Relaxed structures from a DFT study of these cases:
- Al vacancy in Cu3Al (Pmmn)
- Cu vacancy in Cu3Al (Pmmn)
- Al on Cu's site in Cu3Al (Pmmn)
- Cu on Al's site in Cu3Al (Pmmn)
- Al on Cu's site paired with interstitial Cu in Cu3Al (Pmmn)
- interstitial Al in Cu3Al (Pmmn)

They can include metastable forms and reference structures, such as a clean host or a free molecule. Learned potentials proposed many of the starting structures, and made any amorphous part.

A periodic cell (Al33Cu96), relaxed in r2SCAN:
129
Lattice="8.3747 0 8.9542 8.3747 0 -8.9542 8.3747 10.2772 0" pbc="T T T"
Al 10.466 2.752 -7.465
Al 14.675 7.708 -7.435
Cu 11.138 5.231 -6.917
Cu 8.357 2.528 -5.991
Cu 12.562 2.645 -5.968
Cu 12.542 7.606 -5.99
Cu 16.79 7.707 -5.951
Al 16.737 10.22 -5.89
Al 12.912 5.12 -5.598
Cu 6.274 1.261 -5.195
Cu 10.465 1.322 -5.226
Cu 14.789 3.771 -5.168
Cu 14.778 6.496 -5.166
Cu 14.627 8.995 -5.199
Cu 18.856 9.037 -5.223
Cu 10.487 3.841 -5.087
Cu 10.454 6.48 -5.057
Cu 12.548 1.299 -3.753
Cu 8.382 3.863 -3.773
Cu 12.549 8.969 -3.758
Cu 8.373 1.305 -3.746
Cu 16.789 6.419 -3.711
Cu 16.739 8.974 -3.731
Cu 12.571 3.794 -3.611
Cu 12.566 6.475 -3.619
Al 18.867 7.757 -3.059
Cu 6.28 0 -2.974
Cu 10.464 0.016 -3.002
Al 14.666 2.538 -2.954
Al 6.301 2.576 -2.994
Cu 14.637 5.136 -3.024
Al 10.453 2.557 -2.932
Cu 10.465 5.139 -2.929
Al 10.449 7.728 -2.916
Al 14.66 7.731 -2.949
Al 8.37 0.02 -1.517
Al 12.565 0.013 -1.503
Cu 4.242 2.523 -1.54
Cu 16.767 2.51 -1.534
Cu 8.366 2.585 -1.491
Al 8.373 5.139 -1.5
Al 12.516 5.142 -1.454
Al 16.696 5.121 -1.523
Cu 8.366 7.688 -1.477
Cu 16.767 7.731 -1.517
Cu 20.994 7.759 -1.545
Al 12.566 10.263 -1.501
Cu 12.535 2.538 -1.448
Cu 12.532 7.739 -1.445
Cu 18.961 6.539 -0.946
Cu 14.559 3.859 -0.789
Cu 14.567 6.419 -0.787
Cu 2.095 1.25 -0.742
Cu 6.279 1.28 -0.727
Cu 10.449 1.265 -0.727
Cu 14.67 1.28 -0.71
Cu 6.298 3.863 -0.733
Cu 10.447 3.852 -0.709
Cu 6.305 6.415 -0.738
Cu 10.451 6.425 -0.703
Cu 10.444 9.015 -0.72
Cu 14.665 8.993 -0.713
Cu 18.851 9.021 -0.749
Cu 23.039 9.002 -0.723
Cu 17.986 5.114 0.534
Cu 21.001 6.465 0.643
Cu 12.529 1.249 0.735
Al 16.748 1.181 0.702
Cu 4.15 1.342 0.736
Cu 8.367 1.321 0.727
Cu 16.434 3.537 0.702
Cu 4.234 3.864 0.671
Cu 8.372 3.858 0.749
Cu 16.456 6.722 0.694
Cu 8.373 8.971 0.747
Cu 12.517 9.037 0.739
Cu 20.918 8.956 0.733
Cu 16.746 9.1 0.724
Cu 12.523 3.854 0.758
Cu 8.373 6.424 0.757
Cu 12.534 6.44 0.764
Al 18.782 7.617 1.444
Cu 6.251 0.043 1.489
Cu 2.076 0.051 1.515
Al 6.286 2.582 1.512
Al 10.466 2.553 1.496
Cu 6.289 5.145 1.527
Cu 10.463 5.141 1.502
Cu 14.636 5.146 1.46
Al 10.461 7.728 1.506
Al 14.528 7.792 1.538
Cu 18.843 10.248 1.487
Cu 23.022 10.255 1.514
Al 14.478 2.528 1.566
Al 16.838 5.133 2.862
Al 4.179 0.034 2.972
Al 8.363 0.007 2.958
Cu 8.415 2.554 2.98
Cu 12.517 2.554 3.03
Al 8.4 5.136 2.995
Al 12.573 5.137 2.986
Cu 12.533 7.722 3.014
Cu 16.723 7.723 2.966
Al 20.931 10.236 2.969
Cu 10.473 1.232 3.716
Cu 6.264 1.27 3.742
Cu 10.475 3.856 3.725
Cu 14.684 3.87 3.72
Cu 10.482 6.42 3.728
Cu 14.681 6.412 3.708
Cu 14.644 9.016 3.746
Cu 18.84 8.966 3.708
Cu 12.58 1.248 5.202
Cu 8.365 1.277 5.166
Cu 8.417 3.836 5.235
Cu 12.581 3.839 5.203
Cu 12.586 6.437 5.198
Cu 16.744 6.411 5.195
Cu 12.574 9.022 5.2
Cu 16.751 8.958 5.158
Al 10.489 2.508 5.884
Cu 10.495 5.137 5.92
Cu 14.675 5.137 5.944
Cu 18.855 10.258 5.937
Al 14.678 7.705 5.959
Cu 14.644 10.274 5.966
Al 16.751 10.203 7.323
Al 12.62 5.143 7.402
Cu 10.591 3.728 7.988

A periodic cell (Al33Cu96), relaxed in r2SCAN:
129
Lattice="8.3747 0 8.9542 8.3747 0 -8.9542 8.3747 10.2772 0" pbc="T T T"
Cu 12.562 4.462 -7.952
Al 10.413 2.569 -7.414
Al 14.673 7.764 -7.434
Cu 12.562 2.569 -6.089
Cu 8.372 2.569 -5.958
Cu 16.749 7.708 -5.953
Al 16.745 10.269 -5.965
Cu 12.562 7.749 -5.945
Al 12.562 5.241 -5.772
Cu 6.302 1.276 -5.259
Cu 10.481 1.275 -5.213
Cu 10.481 3.863 -5.213
Cu 14.643 3.863 -5.213
Cu 10.448 6.463 -5.175
Cu 14.676 6.463 -5.175
Cu 14.654 9.026 -5.194
Cu 18.823 8.952 -5.175
Cu 8.397 1.275 -3.748
Cu 12.562 1.313 -3.733
Cu 12.562 3.825 -3.733
Cu 8.396 3.863 -3.747
Cu 16.758 6.431 -3.725
Cu 12.562 6.463 -3.686
Cu 12.562 8.975 -3.741
Cu 16.741 8.984 -3.725
Al 6.368 2.569 -3.076
Cu 6.274 0.022 -2.978
Al 10.46 2.569 -2.978
Al 14.663 2.569 -2.978
Cu 10.471 5.144 -2.993
Cu 14.653 5.144 -2.993
Al 10.459 7.729 -2.955
Al 14.665 7.729 -2.955
Al 18.834 7.686 -2.955
Cu 18.845 10.272 -2.993
Cu 4.187 2.567 -2.116
Al 12.562 0.02 -1.511
Cu 8.354 2.569 -1.49
Cu 12.562 2.569 -1.511
Cu 16.769 2.569 -1.49
Al 8.357 5.14 -1.498
Al 12.562 5.118 -1.511
Al 16.767 5.14 -1.498
Cu 8.375 7.708 -1.475
Cu 12.562 7.674 -1.509
Cu 16.749 7.708 -1.475
Cu 20.937 7.741 -1.509
Al 12.562 10.26 -1.507
Al 16.732 10.276 -1.498
Cu 10.455 1.277 -0.751
Cu 14.668 1.277 -0.751
Cu 10.455 3.861 -0.751
Cu 14.668 3.861 -0.751
Cu 2.145 1.283 -0.719
Cu 6.229 1.283 -0.719
Cu 6.23 3.856 -0.719
Cu 18.894 3.856 -0.719
Cu 6.27 6.407 -0.716
Cu 10.467 6.422 -0.738
Cu 14.656 6.422 -0.738
Cu 18.854 6.407 -0.716
Cu 10.479 9.008 -0.716
Cu 14.645 9.008 -0.716
Cu 18.842 8.993 -0.738
Cu 23.031 8.993 -0.738
Al 4.188 2.57 0.016
Cu 8.363 1.288 0.726
Cu 12.562 1.317 0.697
Cu 16.762 1.288 0.726
Cu 12.562 3.821 0.697
Cu 8.363 3.85 0.726
Cu 16.761 3.85 0.726
Cu 12.562 6.318 0.718
Cu 8.376 6.434 0.73
Cu 16.748 6.434 0.731
Cu 20.937 6.716 0.71
Cu 12.562 8.699 0.71
Cu 8.373 8.982 0.73
Cu 16.75 8.982 0.73
Cu 20.937 9.098 0.718
Cu 4.188 0.677 1.001
Cu 10.445 0.023 1.468
Cu 14.679 0.023 1.468
Al 6.336 2.569 1.54
Al 10.458 2.569 1.474
Al 14.666 2.569 1.474
Cu 10.445 5.115 1.468
Cu 14.679 5.115 1.468
Al 10.451 7.652 1.521
Al 14.673 7.651 1.521
Al 18.826 7.764 1.521
Cu 6.349 5.223 1.55
Cu 18.775 5.223 1.551
Cu 10.401 10.193 1.55
Cu 14.724 10.192 1.551
Al 12.562 0.001 2.899
Cu 12.562 2.569 2.926
Al 12.562 5.137 2.9
Cu 8.377 2.569 2.996
Al 8.379 5.147 2.989
Al 16.744 5.147 2.989
Cu 12.562 7.666 3.009
Cu 16.749 7.708 3.001
Al 16.754 10.269 2.989
Al 12.562 10.174 3.181
Cu 6.269 1.275 3.741
Cu 10.447 1.276 3.695
Cu 10.447 3.862 3.695
Cu 14.677 3.862 3.695
Cu 10.47 6.39 3.76
Cu 14.654 6.39 3.76
Cu 14.676 8.952 3.779
Cu 18.844 9.026 3.76
Cu 12.562 1.177 5.014
Cu 12.562 3.96 5.015
Cu 8.353 1.275 5.207
Cu 8.353 3.863 5.207
Cu 12.562 6.44 5.213
Cu 16.741 6.431 5.229
Cu 16.758 8.984 5.229
Cu 12.562 8.953 5.268
Al 10.381 2.569 5.878
Cu 10.475 0.022 5.976
Cu 10.475 5.116 5.976
Cu 14.649 5.116 5.976
Al 14.665 7.686 5.999
Cu 14.653 10.272 5.961
Al 12.562 5.155 7.447
Al 16.767 10.276 7.456
